Relaxed structures from a DFT study of the L12 Al3Sc(111) / 8.1 F atoms per nm² / L12 Al3Sc(111) junction

They can include metastable forms and reference structures, such as a clean host or a free molecule. Learned potentials proposed many of the starting structures, and made any amorphous part.

The stack (Al93F7Sc31), relaxed in r2SCAN under constraints:
131
Lattice="10.0101 0 0 -5.005 8.669 0 0 0 38" pbc="T T F"
Al 1.668 0 6.5
Sc 6.673 0 6.5
Al -0.834 1.445 6.5
Al 4.171 1.445 6.5
Sc 1.668 2.89 6.5
Al 6.673 2.89 6.5
Al -0.834 4.335 6.5
Al 4.171 4.335 6.5
Sc -3.337 5.779 6.5
Al 1.668 5.779 6.5
Al -0.834 7.224 6.5
Al 4.171 7.224 6.5
Sc 3.337 0 8.859
Al 8.342 0 8.859
Al 0.834 1.445 8.859
Al 5.839 1.445 8.859
Sc -1.668 2.89 8.859
Al 3.337 2.89 8.859
Al 0.834 4.335 8.859
Al 5.839 4.335 8.859
Al -1.668 5.779 8.859
Sc 3.337 5.779 8.859
Al -4.171 7.224 8.859
Al 0.834 7.224 8.859
Al 2.487 1.44 11.239
Al 7.513 1.447 11.201
Al -0.023 2.891 11.22
Sc 4.992 2.865 11.235
Al -2.503 4.338 11.238
Al 2.5 4.338 11.21
Al 5.012 5.778 11.23
Al 2.52 7.195 11.214
Al -0.002 8.651 11.23
Sc 10.004 0.002 11.268
Sc 0.005 5.782 11.28
Al -2.501 7.23 11.26
Al 6.703 2.888 13.505
Al 4.161 4.374 13.496
Sc 1.736 8.623 13.532
Al 9.136 1.47 13.623
Sc 1.604 2.933 13.57
Al 1.703 5.765 13.645
Al 1.726 0.038 13.686
Al 4.173 1.411 13.711
Al -0.85 4.391 13.655
Sc -3.33 5.783 13.66
Al 4.231 7.234 13.656
Al -0.828 7.299 13.71
F 4.179 1.61 15.496
Al 0.738 1.464 15.882
Al 0.844 7.339 15.934
Al 8.38 0.003 15.98
Sc 8.24 2.969 15.993
Sc 3.445 5.731 16.007
Al -1.576 5.86 16.023
Al -4.111 7.38 16.025
Al 0.836 4.388 16.051
F 3.978 3.886 16.62
F 6.479 2.299 16.706
Sc 4.651 2.191 17.346
F -0.01 8.592 17.282
F 2.85 1.403 17.877
Al 1.627 0.102 18.253
Al -0.699 1.545 18.314
Al -0.739 4.347 18.348
Sc 6.585 5.653 18.332
Al 1.703 5.86 18.306
Al -0.776 7.144 18.259
Al 4.129 7.347 18.339
F 5.48 3.746 18.521
F 5.069 1.426 19.274
Sc 5.217 3.223 20.595
Al 2.648 4.557 20.638
Al -2.327 7.54 20.565
Al 2.591 7.527 20.629
Sc 0.137 0.219 20.707
Al 5.224 0.201 20.708
Al 0.172 3.115 20.657
Sc 0.136 6.013 20.701
Al 5.129 6.063 20.749
Al 7.736 1.703 20.757
Al 2.53 1.799 20.824
Al -2.324 4.601 20.772
Al 5.995 1.71 23.02
Al 1.016 4.561 23.038
Sc 3.498 0.26 23.055
Al 8.487 0.27 23.061
Al 0.981 1.699 23.085
Sc -1.505 3.17 23.126
Al 3.509 3.16 23.084
Al 5.985 4.585 23.089
Al -1.518 6.048 23.058
Sc 3.484 6.047 23.078
Al -4.012 7.474 23.052
Al 0.983 7.462 23.072
Al 1.824 0.27 25.446
Sc 6.821 0.267 25.414
Al 4.326 1.723 25.433
Sc 1.812 3.156 25.437
Al 4.324 4.597 25.449
Al 1.816 6.043 25.442
Sc -3.181 6.052 25.426
Al -0.681 7.497 25.448
Al 4.325 7.489 25.444
Al -0.686 1.705 25.455
Al 6.811 3.16 25.453
Al -0.678 4.609 25.453
Sc 0.149 0.265 27.815
Al 5.155 0.265 27.815
Al 2.652 1.71 27.815
Al 7.657 1.71 27.815
Al 0.149 3.155 27.815
Sc 5.154 3.155 27.815
Al -2.353 4.6 27.815
Al 2.652 4.6 27.815
Sc 0.149 6.045 27.815
Al 5.155 6.045 27.815
Al -2.353 7.489 27.815
Al 2.652 7.489 27.815
Sc 3.486 0.265 30.174
Al 8.491 0.265 30.174
Al 0.984 1.71 30.174
Al 5.989 1.71 30.174
Sc -1.519 3.155 30.174
Al 3.486 3.155 30.174
Al 0.984 4.6 30.174
Al 5.989 4.6 30.174
Al -1.519 6.045 30.174
Sc 3.486 6.045 30.174
Al -4.021 7.489 30.174
Al 0.984 7.489 30.174

The stack (Al93F7Sc31), relaxed in r2SCAN under constraints:
131
Lattice="10.0101 0 0 -5.005 8.669 0 0 0 38" pbc="T T F"
Al 1.668 0 6.5
Sc 6.673 0 6.5
Al -0.834 1.445 6.5
Al 4.171 1.445 6.5
Sc 1.668 2.89 6.5
Al 6.673 2.89 6.5
Al -0.834 4.335 6.5
Al 4.171 4.335 6.5
Sc -3.337 5.779 6.5
Al 1.668 5.779 6.5
Al -0.834 7.224 6.5
Al 4.171 7.224 6.5
Sc 3.337 0 8.859
Al 8.342 0 8.859
Al 0.834 1.445 8.859
Al 5.839 1.445 8.859
Sc -1.668 2.89 8.859
Al 3.337 2.89 8.859
Al 0.834 4.335 8.859
Al 5.839 4.335 8.859
Al -1.668 5.779 8.859
Sc 3.337 5.779 8.859
Al -4.171 7.224 8.859
Al 0.834 7.224 8.859
Sc -0.001 0.001 11.236
Al 4.987 0.001 11.23
Al 2.498 1.438 11.24
Al 7.514 1.452 11.206
Al -0.007 2.894 11.233
Al -2.503 4.343 11.237
Al 2.502 4.329 11.226
Sc 0 5.79 11.247
Al 5.007 5.776 11.245
Al 2.51 7.219 11.205
Sc 5.001 2.881 11.251
Al -2.512 7.221 11.252
Sc 1.703 8.665 13.53
Al -0.827 1.453 13.573
Sc 1.657 2.906 13.62
Al 6.704 2.878 13.551
Al 4.155 4.313 13.581
Al -0.843 4.351 13.575
Al 1.697 5.782 13.55
Al 4.195 7.231 13.579
Al 4.151 1.406 13.691
Sc 6.652 5.741 13.682
Al -0.841 7.269 13.688
Al -3.284 8.666 13.67
Al 5.857 1.44 15.812
Al 8.299 0.022 15.949
Al 0.725 1.384 15.869
Sc -1.686 2.953 15.932
Sc 3.356 5.763 15.906
Al -1.531 5.882 15.93
Al 0.88 7.194 15.858
Al 5.729 7.37 15.896
Al 3.32 2.814 15.979
Al 0.845 4.355 16.006
Al 5.741 4.161 16.087
F 5.183 0.039 17.007
F 2.948 1.657 17.398
F -1.791 7.208 17.39
Al 4.039 7.323 18.218
Al -0.816 1.429 18.264
Al 6.839 2.855 18.336
Al -0.657 4.244 18.298
Al 1.749 5.636 18.266
Al 4.182 4.544 18.352
Sc -3.275 5.942 18.354
Sc 3.755 0.231 18.618
F 5.25 1.757 18.759
F -2.982 8.128 19.33
F -0.296 7.5 19.54
Sc -4.705 8.598 20.503
F 3.743 0.952 20.554
Al 0.195 2.84 20.571
Al -2.38 4.3 20.604
Al 2.626 4.332 20.639
Sc 0.094 5.8 20.612
Al 2.672 7.22 20.612
Al 7.741 1.461 20.681
Sc 5.047 2.737 20.681
Al 5.079 5.745 20.68
Sc 3.551 0.146 22.693
Al 1.022 1.492 22.905
Al -3.96 7.302 22.947
Al 1 7.305 22.927
Al 8.56 0.056 22.977
Al 6.06 1.502 23.015
Sc -1.478 2.977 23.016
Al 0.989 4.403 23
Al 6.003 4.369 22.988
Sc 3.501 5.84 23.016
Al -1.503 5.892 22.95
Al 3.505 2.982 23.056
Al 1.861 0.062 25.306
Sc 6.866 0.054 25.329
Al -0.635 1.485 25.332
Al 4.339 1.485 25.334
Al 6.838 2.942 25.344
Sc 1.83 2.953 25.336
Al -0.658 4.421 25.343
Al 4.348 4.382 25.349
Sc -3.163 5.836 25.329
Al 1.818 5.851 25.342
Al -0.667 7.306 25.311
Al 4.374 7.298 25.336
Sc 0.178 0.062 27.712
Al 5.183 0.062 27.712
Al 2.68 1.507 27.712
Al 7.685 1.507 27.712
Al 0.178 2.952 27.712
Sc 5.183 2.952 27.712
Al -2.325 4.397 27.712
Al 2.68 4.397 27.712
Sc 0.178 5.842 27.712
Al 5.183 5.842 27.712
Al -2.325 7.287 27.712
Al 2.68 7.287 27.712
Sc 3.514 0.062 30.072
Al 8.519 0.062 30.072
Al 1.012 1.507 30.072
Al 6.017 1.507 30.072
Sc -1.491 2.952 30.072
Al 3.514 2.952 30.072
Al 1.012 4.397 30.072
Al 6.017 4.397 30.072
Al -1.491 5.842 30.072
Sc 3.514 5.842 30.072
Al -3.993 7.287 30.072
Al 1.012 7.287 30.072

The stack (Al93F7Sc31), relaxed in r2SCAN under constraints:
131
Lattice="10.0101 0 0 -5.005 8.669 0 0 0 38" pbc="T T F"
Al 1.668 0 6.5
Sc 6.673 0 6.5
Al -0.834 1.445 6.5
Al 4.171 1.445 6.5
Sc 1.668 2.89 6.5
Al 6.673 2.89 6.5
Al -0.834 4.335 6.5
Al 4.171 4.335 6.5
Sc -3.337 5.779 6.5
Al 1.668 5.779 6.5
Al -0.834 7.224 6.5
Al 4.171 7.224 6.5
Sc 3.337 0 8.859
Al 8.342 0 8.859
Al 0.834 1.445 8.859
Al 5.839 1.445 8.859
Sc -1.668 2.89 8.859
Al 3.337 2.89 8.859
Al 0.834 4.335 8.859
Al 5.839 4.335 8.859
Al -1.668 5.779 8.859
Sc 3.337 5.779 8.859
Al -4.171 7.224 8.859
Al 0.834 7.224 8.859
Sc 0.002 0.003 11.24
Al 2.506 1.435 11.232
Al 7.504 1.443 11.211
Al -0.004 2.894 11.216
Sc 4.998 2.883 11.25
Al -2.504 4.339 11.242
Al 2.505 4.342 11.221
Sc 0.002 5.785 11.246
Al 5.01 5.781 11.243
Al 2.511 7.217 11.223
Al -0.014 8.664 11.236
Al -2.505 7.216 11.252
Al -0.846 1.467 13.547
Sc 1.664 2.911 13.568
Al 6.682 2.869 13.552
Al -0.839 4.347 13.576
Al 4.154 4.346 13.576
Al 1.673 5.787 13.584
Al 4.198 7.237 13.585
Sc 1.688 8.654 13.575
Al 1.719 0.01 13.671
Al 4.143 1.41 13.686
Sc 6.652 5.746 13.686
Al -0.855 7.264 13.691
Al 0.687 1.448 15.811
Al 5.809 1.423 15.835
Al 3.333 2.878 15.923
Sc 8.294 2.898 15.916
Al -1.476 5.717 15.883
Sc 3.394 5.824 15.921
Al 0.78 7.191 15.945
Al 8.309 0.015 15.992
Al 0.892 4.303 15.975
Al -4.099 7.44 15.967
Al 5.742 4.184 16.083
F 5.004 0.026 17.068
F 2.886 1.804 17.342
F -2.685 7.813 17.355
Al -0.647 4.25 18.218
Al 9.071 1.439 18.264
Al 6.774 2.882 18.319
Al 1.682 5.792 18.251
Al 4.094 7.351 18.272
Al 4.134 4.614 18.369
Sc -3.135 5.907 18.353
Sc 3.565 0.383 18.639
F 5.127 1.874 18.724
F -1.377 7.184 19.375
F 1.809 0.495 19.478
Sc -0.093 5.919 20.52
Al 2.478 7.315 20.538
Sc 0.146 0.078 20.572
F 3.988 0.823 20.613
Al 0.048 2.986 20.609
Al -2.474 4.286 20.63
Al 2.532 4.397 20.594
Al 5.061 5.882 20.624
Al 7.639 1.53 20.69
Sc 4.963 2.816 20.681
Sc 3.473 0.216 22.712
Al 0.94 1.584 22.929
Al -4.047 7.385 22.937
Al 0.903 7.369 22.887
Al 8.452 0.127 22.985
Al 5.963 1.604 23.045
Sc -1.568 3.042 23.029
Al 3.392 3.062 23.023
Al 0.892 4.504 22.969
Al 5.914 4.455 22.978
Sc 3.422 5.925 22.976
Al -1.593 5.964 22.952
Al 1.769 0.144 25.31
Sc 6.765 0.13 25.323
Al -0.728 1.564 25.334
Al 4.241 1.57 25.333
Sc 1.736 3.041 25.328
Al 6.743 3.026 25.346
Al -0.749 4.508 25.335
Al 4.251 4.464 25.332
Sc -3.258 5.918 25.323
Al 1.727 5.931 25.322
Al -0.759 7.38 25.302
Al 4.274 7.37 25.328
Sc 0.082 0.144 27.706
Al 5.087 0.144 27.706
Al 2.585 1.589 27.706
Al 7.59 1.589 27.706
Al 0.082 3.034 27.706
Sc 5.087 3.034 27.706
Al -2.42 4.478 27.706
Al 2.585 4.478 27.706
Sc 0.082 5.923 27.706
Al 5.087 5.923 27.706
Al -2.42 7.368 27.706
Al 2.585 7.368 27.706
Sc 3.419 0.144 30.065
Al 8.424 0.144 30.065
Al 0.916 1.589 30.065
Al 5.921 1.589 30.065
Sc -1.586 3.034 30.065
Al 3.419 3.034 30.065
Al 0.916 4.478 30.065
Al 5.921 4.478 30.065
Al -1.586 5.923 30.065
Sc 3.419 5.923 30.065
Al -4.089 7.368 30.065
Al 0.916 7.368 30.065

The stack (Al93F7Sc31), relaxed in r2SCAN under constraints:
131
Lattice="10.0101 0 0 -5.005 8.669 0 0 0 38" pbc="T T F"
Al 1.668 0 6.5
Sc 6.673 0 6.5
Al -0.834 1.445 6.5
Al 4.171 1.445 6.5
Sc 1.668 2.89 6.5
Al 6.673 2.89 6.5
Al -0.834 4.335 6.5
Al 4.171 4.335 6.5
Sc -3.337 5.779 6.5
Al 1.668 5.779 6.5
Al -0.834 7.224 6.5
Al 4.171 7.224 6.5
Sc 3.337 0 8.859
Al 8.342 0 8.859
Al 0.834 1.445 8.859
Al 5.839 1.445 8.859
Sc -1.668 2.89 8.859
Al 3.337 2.89 8.859
Al 0.834 4.335 8.859
Al 5.839 4.335 8.859
Al -1.668 5.779 8.859
Sc 3.337 5.779 8.859
Al -4.171 7.224 8.859
Al 0.834 7.224 8.859
Al 2.488 1.437 11.228
Al 7.506 1.447 11.204
Al -0.031 2.891 11.212
Sc 4.988 2.869 11.224
Al -2.505 4.344 11.243
Al 2.506 4.342 11.21
Al 5.012 5.783 11.246
Al 2.522 7.193 11.227
Al 0.012 8.642 11.218
Sc 9.996 0.006 11.266
Sc 0.012 5.773 11.286
Al -2.5 7.225 11.255
Sc 1.591 2.915 13.531
Al 6.684 2.902 13.495
Al 4.181 4.384 13.521
Al 1.716 0.052 13.645
Al 4.174 1.387 13.625
Al 9.103 1.483 13.625
Sc 1.727 8.625 13.552
Al -0.847 4.395 13.677
Al 1.74 5.733 13.688
Sc -3.317 5.808 13.681
Al 4.236 7.243 13.687
Al -0.809 7.292 13.706
F 4.021 1.638 15.402
Al 0.663 1.495 15.861
Al 0.988 7.119 15.93
Al 8.34 0.009 16.019
Sc 8.15 3.003 16.023
Al -1.517 5.943 16.03
Al -4.017 7.532 16.006
Al 0.941 4.288 16.08
Sc 3.702 5.673 16.151
F 6.331 2.369 16.594
F 2.905 3.767 16.736
Sc 4.432 2.408 17.188
F 5.183 4.535 17.162
F 4.801 0.374 17.717
F 2.694 1.584 18.012
Sc 6.573 5.797 18.224
Al -0.721 7.393 18.242
Al 1.573 0.203 18.312
Al -0.746 4.421 18.34
Al -0.816 1.586 18.357
Al 1.652 6.05 18.374
Al 4.078 7.471 18.395
F 5.122 2.749 18.942
Al -2.43 7.493 20.595
Al 0.06 3.074 20.664
Al -2.478 4.544 20.709
Al 2.522 4.511 20.707
Sc 0.018 5.976 20.728
Al 5.033 5.969 20.723
Al 2.508 7.452 20.692
Sc 0.033 0.187 20.762
Al 5.116 0.184 20.846
Al 7.532 1.605 20.753
Al 2.485 1.722 20.846
Sc 5.048 3.112 20.886
Al 8.361 0.213 23.11
Al 0.862 1.656 23.127
Sc -1.646 3.108 23.127
Al 0.879 4.532 23.093
Al -1.644 5.988 23.097
Sc 3.381 5.983 23.134
Al -4.13 7.422 23.106
Al 0.865 7.421 23.12
Sc 3.369 0.207 23.153
Al 5.877 1.648 23.192
Al 3.359 3.103 23.197
Al 5.886 4.57 23.171
Al 1.698 0.216 25.512
Sc 6.713 0.199 25.502
Al -0.806 1.655 25.506
Al 4.204 1.659 25.525
Sc 1.686 3.104 25.503
Al 6.705 3.103 25.521
Al 4.209 4.543 25.521
Al -0.804 4.551 25.501
Sc -3.295 6.005 25.491
Al 1.702 5.985 25.506
Al -0.795 7.433 25.509
Al 4.21 7.435 25.506
Sc 0.033 0.212 27.881
Al 5.038 0.212 27.881
Al 2.535 1.657 27.881
Al 7.54 1.657 27.881
Al 0.033 3.102 27.881
Sc 5.038 3.102 27.881
Al -2.47 4.547 27.881
Al 2.535 4.547 27.881
Sc 0.033 5.992 27.881
Al 5.038 5.992 27.881
Al -2.47 7.437 27.881
Al 2.535 7.437 27.881
Sc 3.369 0.212 30.24
Al 8.374 0.212 30.24
Al 0.867 1.657 30.24
Al 5.872 1.657 30.24
Sc -1.636 3.102 30.24
Al 3.369 3.102 30.24
Al 0.867 4.547 30.24
Al 5.872 4.547 30.24
Al -1.636 5.992 30.24
Sc 3.369 5.992 30.24
Al -4.138 7.437 30.24
Al 0.867 7.437 30.24

The stack (Al93F7Sc31), relaxed in r2SCAN under constraints:
131
Lattice="10.0101 0 0 -5.005 8.669 0 0 0 38" pbc="T T F"
Al 1.668 0 6.5
Sc 6.673 0 6.5
Al -0.834 1.445 6.5
Al 4.171 1.445 6.5
Sc 1.668 2.89 6.5
Al 6.673 2.89 6.5
Al -0.834 4.335 6.5
Al 4.171 4.335 6.5
Sc -3.337 5.779 6.5
Al 1.668 5.779 6.5
Al -0.834 7.224 6.5
Al 4.171 7.224 6.5
Sc 3.337 0 8.859
Al 8.342 0 8.859
Al 0.834 1.445 8.859
Al 5.839 1.445 8.859
Sc -1.668 2.89 8.859
Al 3.337 2.89 8.859
Al 0.834 4.335 8.859
Al 5.839 4.335 8.859
Al -1.668 5.779 8.859
Sc 3.337 5.779 8.859
Al -4.171 7.224 8.859
Al 0.834 7.224 8.859
Al 2.485 1.439 11.225
Al 7.508 1.447 11.204
Al -0.031 2.891 11.213
Sc 4.99 2.868 11.223
Al -2.505 4.344 11.24
Al 2.507 4.342 11.21
Al 5.011 5.782 11.247
Al 2.521 7.194 11.227
Al 0.01 8.644 11.222
Sc 9.996 0.005 11.27
Sc 0.012 5.774 11.28
Al -2.5 7.226 11.255
Sc 1.591 2.919 13.534
Al 6.691 2.905 13.494
Al 4.181 4.371 13.521
Al 4.162 1.395 13.629
Al 9.109 1.477 13.632
Sc 1.729 8.627 13.552
Al 1.716 0.056 13.651
Al -0.85 4.399 13.669
Al 1.745 5.736 13.68
Sc -3.317 5.809 13.678
Al 4.235 7.234 13.695
Al -0.806 7.29 13.696
F 4.086 1.563 15.416
Al 0.675 1.503 15.874
Al 1 7.123 15.927
Sc 8.159 3.005 16.021
Al 0.876 4.323 16.041
Al -1.514 5.954 16.028
Al -4.019 7.528 16.006
Al 3.342 8.662 16.019
Sc 3.722 5.615 16.163
F 6.371 2.324 16.62
F 3.025 3.714 16.751
F 5.269 4.536 17.143
Sc 4.472 2.353 17.199
F 4.847 0.341 17.767
F 2.723 1.536 18.01
Sc 6.587 5.792 18.23
Al 1.581 0.18 18.315
Al -0.746 4.4 18.346
Al -0.703 7.361 18.261
Al -0.802 1.567 18.356
Al 1.662 5.995 18.367
Al 4.078 7.449 18.394
F 5.133 2.774 18.947
Al -2.421 7.472 20.605
Al 0.069 3.052 20.668
Al -2.471 4.527 20.718
Al 2.531 4.488 20.713
Al 5.041 5.95 20.729
Sc 0.028 5.952 20.735
Al 2.513 7.429 20.69
Sc 0.039 0.165 20.763
Al 7.539 1.585 20.757
Al 5.122 0.165 20.853
Al 2.495 1.7 20.851
Sc 5.056 3.091 20.896
Al 8.369 0.192 23.114
Al 0.869 1.634 23.131
Sc -1.639 3.087 23.132
Al 0.887 4.51 23.099
Al -1.637 5.967 23.103
Sc 3.388 5.962 23.138
Al -4.123 7.402 23.111
Al 0.872 7.4 23.126
Sc 3.376 0.186 23.161
Al 5.885 1.626 23.2
Al 3.366 3.081 23.204
Al 5.893 4.55 23.179
Al 1.706 0.195 25.517
Sc 6.721 0.178 25.507
Al -0.799 1.633 25.51
Al 4.212 1.638 25.531
Sc 1.693 3.083 25.509
Al 6.713 3.082 25.527
Al -0.797 4.529 25.507
Al 4.216 4.522 25.526
Sc -3.288 5.984 25.497
Al 1.709 5.964 25.511
Al -0.787 7.412 25.515
Al 4.217 7.414 25.511
Sc 0.04 0.191 27.886
Al 5.045 0.191 27.886
Al 2.543 1.636 27.886
Al 7.548 1.636 27.886
Al 0.04 3.081 27.886
Sc 5.045 3.081 27.886
Al -2.462 4.525 27.886
Al 2.543 4.525 27.886
Sc 0.04 5.97 27.886
Al 5.045 5.97 27.886
Al -2.462 7.415 27.886
Al 2.543 7.415 27.886
Sc 3.377 0.191 30.246
Al 8.382 0.191 30.246
Al 0.874 1.636 30.246
Al 5.879 1.636 30.246
Sc -1.628 3.081 30.246
Al 3.377 3.081 30.246
Al 0.874 4.525 30.246
Al 5.879 4.525 30.246
Al -1.628 5.97 30.246
Sc 3.377 5.97 30.246
Al -4.131 7.415 30.246
Al 0.874 7.415 30.246

The stack (Al93F7Sc31), relaxed in r2SCAN under constraints:
131
Lattice="10.0101 0 0 -5.005 8.669 0 0 0 38" pbc="T T F"
Al 1.668 0 6.5
Sc 6.673 0 6.5
Al -0.834 1.445 6.5
Al 4.171 1.445 6.5
Sc 1.668 2.89 6.5
Al 6.673 2.89 6.5
Al -0.834 4.335 6.5
Al 4.171 4.335 6.5
Sc -3.337 5.779 6.5
Al 1.668 5.779 6.5
Al -0.834 7.224 6.5
Al 4.171 7.224 6.5
Sc 3.337 0 8.859
Al 8.342 0 8.859
Al 0.834 1.445 8.859
Al 5.839 1.445 8.859
Sc -1.668 2.89 8.859
Al 3.337 2.89 8.859
Al 0.834 4.335 8.859
Al 5.839 4.335 8.859
Al -1.668 5.779 8.859
Sc 3.337 5.779 8.859
Al -4.171 7.224 8.859
Al 0.834 7.224 8.859
Al 2.48 1.445 11.216
Al 7.518 1.436 11.209
Al -0.034 2.888 11.221
Sc 4.998 2.868 11.232
Al -2.504 4.348 11.214
Al 2.504 4.339 11.216
Al 5 5.776 11.243
Al 2.505 7.211 11.228
Sc 0.002 5.774 11.256
Al -2.497 7.23 11.257
Al -0.005 8.657 11.253
Sc 5.005 8.666 11.282
Al 6.763 2.919 13.449
Al 4.151 4.318 13.546
Sc 1.602 2.92 13.553
Al -0.849 4.392 13.649
Al 1.698 5.768 13.602
Sc 6.668 5.781 13.645
Al 4.199 7.222 13.648
Sc 1.723 8.656 13.598
Al 1.733 0.032 13.715
Al 4.092 1.446 13.662
Al 9.172 1.438 13.651
Al -0.838 7.279 13.672
F 4.713 1.44 15.386
Al 0.857 7.122 15.876
Al 1.01 1.44 16.032
Sc -1.684 2.922 15.983
Al 0.827 4.365 15.988
Sc 3.407 5.701 15.987
Al -1.575 5.897 16.026
Al -4.162 7.293 15.987
Al 3.315 8.663 16.07
F 6.33 3.137 16.479
F 2.604 1.781 16.876
F 4.216 4.148 17.132
Sc 4.545 2.141 17.241
F 4.85 0.253 17.86
Sc 6.228 4.901 17.872
Al -0.707 1.423 18.289
Al -0.798 4.319 18.333
Al 1.622 5.847 18.305
Al -0.812 7.236 18.3
Al 4.047 7.241 18.351
Al -3.5 8.233 18.353
F 5.739 2.929 18.698
F 3.538 2.101 19.197
Al 2.512 1.576 20.642
Al 0.158 2.986 20.605
Al -2.402 4.493 20.635
Al 5.122 5.879 20.591
Al -2.345 7.39 20.613
Sc 0.068 0.097 20.729
Al 7.6 1.509 20.694
Sc 5.111 3.013 20.685
Al 2.574 4.512 20.736
Sc 0.096 5.871 20.714
Al 2.566 7.341 20.652
Al 5.233 0.054 20.84
Sc -1.569 3.024 23.046
Al 3.419 3.024 23.029
Al -1.583 5.906 23.035
Al -4.062 7.346 23.043
Sc 3.429 0.149 23.061
Al 8.406 0.13 23.056
Al 0.912 1.565 23.065
Al 5.937 1.59 23.108
Al 0.942 4.462 23.058
Al 5.938 4.464 23.055
Sc 3.458 5.919 23.09
Al 0.926 7.34 23.09
Al 1.769 0.13 25.442
Sc 6.777 0.12 25.438
Al -0.734 1.569 25.432
Al 4.277 1.58 25.439
Sc 1.771 3.016 25.411
Al 6.776 3.017 25.441
Al -0.735 4.461 25.433
Al 4.282 4.452 25.438
Sc -3.235 5.914 25.404
Al 1.771 5.9 25.446
Al -0.732 7.352 25.44
Al 4.277 7.358 25.444
Sc 0.1 0.127 27.807
Al 5.105 0.127 27.807
Al 2.603 1.572 27.807
Al 7.608 1.572 27.807
Al 0.1 3.017 27.807
Sc 5.105 3.017 27.807
Al -2.402 4.462 27.807
Al 2.603 4.462 27.807
Sc 0.1 5.906 27.807
Al 5.105 5.906 27.807
Al -2.402 7.351 27.807
Al 2.603 7.351 27.807
Sc 3.437 0.127 30.167
Al 8.442 0.127 30.167
Al 0.935 1.572 30.167
Al 5.94 1.572 30.167
Sc -1.568 3.017 30.167
Al 3.437 3.017 30.167
Al 0.935 4.462 30.167
Al 5.94 4.462 30.167
Al -1.568 5.906 30.167
Sc 3.437 5.906 30.167
Al -4.071 7.351 30.167
Al 0.935 7.351 30.167

The stack (Al96F7Sc32), relaxed in r2SCAN under constraints:
135
Lattice="10.0101 0 0 -5.005 8.669 0 0 0 38" pbc="T T F"
Al 1.668 0 6.5
Sc 6.673 0 6.5
Al -0.834 1.445 6.5
Al 4.171 1.445 6.5
Sc 1.668 2.89 6.5
Al 6.673 2.89 6.5
Al -0.834 4.335 6.5
Al 4.171 4.335 6.5
Sc -3.337 5.779 6.5
Al 1.668 5.779 6.5
Al -0.834 7.224 6.5
Al 4.171 7.224 6.5
Sc 3.337 0 8.859
Al 8.342 0 8.859
Al 0.834 1.445 8.859
Al 5.839 1.445 8.859
Sc -1.668 2.89 8.859
Al 3.337 2.89 8.859
Al 0.834 4.335 8.859
Al 5.839 4.335 8.859
Al -1.668 5.779 8.859
Sc 3.337 5.779 8.859
Al -4.171 7.224 8.859
Al 0.834 7.224 8.859
Al 4.993 0.007 11.227
Al 7.517 1.459 11.211
Al -0.004 2.891 11.238
Sc 5.004 2.891 11.249
Al -2.498 4.332 11.224
Al 2.503 4.326 11.237
Sc 0.003 5.783 11.248
Al 4.996 5.775 11.228
Al -2.501 7.229 11.237
Al 2.504 7.221 11.202
Al 2.5 1.447 11.25
Sc -5.004 8.668 11.252
Sc 6.713 0.013 13.538
Al -0.841 1.469 13.579
Sc 1.644 2.911 13.648
Al 6.703 2.904 13.566
Al -0.852 4.337 13.589
Al 4.165 4.28 13.639
Al 1.695 5.776 13.556
Sc 6.652 5.752 13.581
Al 4.152 7.19 13.565
Al 4.146 1.393 13.668
Al -0.839 7.262 13.651
Al -3.295 8.659 13.702
Al 5.845 1.518 15.794
Al 0.88 7.186 15.809
Al 5.622 7.249 15.809
Al 0.74 1.332 15.874
Al -1.61 5.869 15.851
Al 8.334 0.021 15.998
Sc -1.675 2.944 16.019
Al 3.44 2.854 15.995
Al 5.777 4.294 16.033
Al 0.734 4.475 16.046
Sc 3.279 5.76 15.969
F 0.334 8.618 16.953
F -1.903 7.248 17.105
F 1.641 0.894 17.461
Sc 3.613 0.416 17.929
Sc 1.533 2.934 18.381
Al 6.629 2.943 18.379
Al -0.891 4.41 18.402
Al 4.004 4.544 18.421
Al 1.566 5.854 18.38
Sc 6.571 5.879 18.397
Al 3.943 7.337 18.386
Al 8.844 1.435 18.469
F 5.182 1.847 18.69
F -2.814 7.823 19.26
F 2.903 1.551 19.438
F -0.355 8.155 19.415
Al -0.111 2.918 20.79
Sc 4.911 2.991 20.831
Al 2.387 4.406 20.836
Al 7.392 4.408 20.768
Sc -0.102 5.781 20.835
Al 4.893 5.864 20.819
Al 2.394 7.276 20.787
Sc 9.851 0.062 20.868
Al 7.393 1.481 20.852
Al -2.672 7.212 21.011
Al 5.081 0.039 21.088
Al 2.267 1.63 21.161
Sc 3.226 0.052 23.237
Al 8.203 0.062 23.219
Sc 8.243 2.971 23.214
Al 0.744 4.377 23.214
Al 5.741 4.417 23.204
Sc 3.239 5.838 23.237
Al 0.663 1.474 23.316
Al 5.729 1.577 23.27
Al 3.264 2.981 23.263
Al -1.751 5.822 23.257
Al 0.727 7.227 23.253
Al 5.698 7.293 23.253
Al 1.557 0.061 25.623
Sc 6.559 0.06 25.588
Al 4.064 1.514 25.615
Al 9.054 1.509 25.621
Sc 1.56 2.957 25.605
Al 6.563 2.959 25.615
Al -0.94 4.398 25.61
Al 4.069 4.399 25.62
Al 1.558 5.836 25.619
Sc 6.561 5.841 25.598
Al -0.942 7.278 25.612
Al 4.056 7.293 25.616
Al 4.892 0.062 27.985
Sc 9.897 0.062 27.985
Al 2.39 1.507 27.985
Al 7.395 1.507 27.985
Al -0.113 2.952 27.985
Sc 4.892 2.952 27.985
Al 2.39 4.397 27.985
Al 7.395 4.397 27.985
Sc -0.113 5.842 27.985
Al 4.892 5.842 27.985
Al -2.615 7.286 27.985
Al 2.39 7.286 27.985
Sc 3.224 0.062 30.344
Al 8.229 0.062 30.344
Al 0.721 1.507 30.344
Al 5.726 1.507 30.344
Al 3.224 2.952 30.344
Sc 8.229 2.952 30.344
Al 0.721 4.397 30.344
Al 5.726 4.397 30.344
Al -1.781 5.842 30.344
Sc 3.224 5.842 30.344
Al 0.721 7.286 30.344
Al 5.726 7.286 30.344
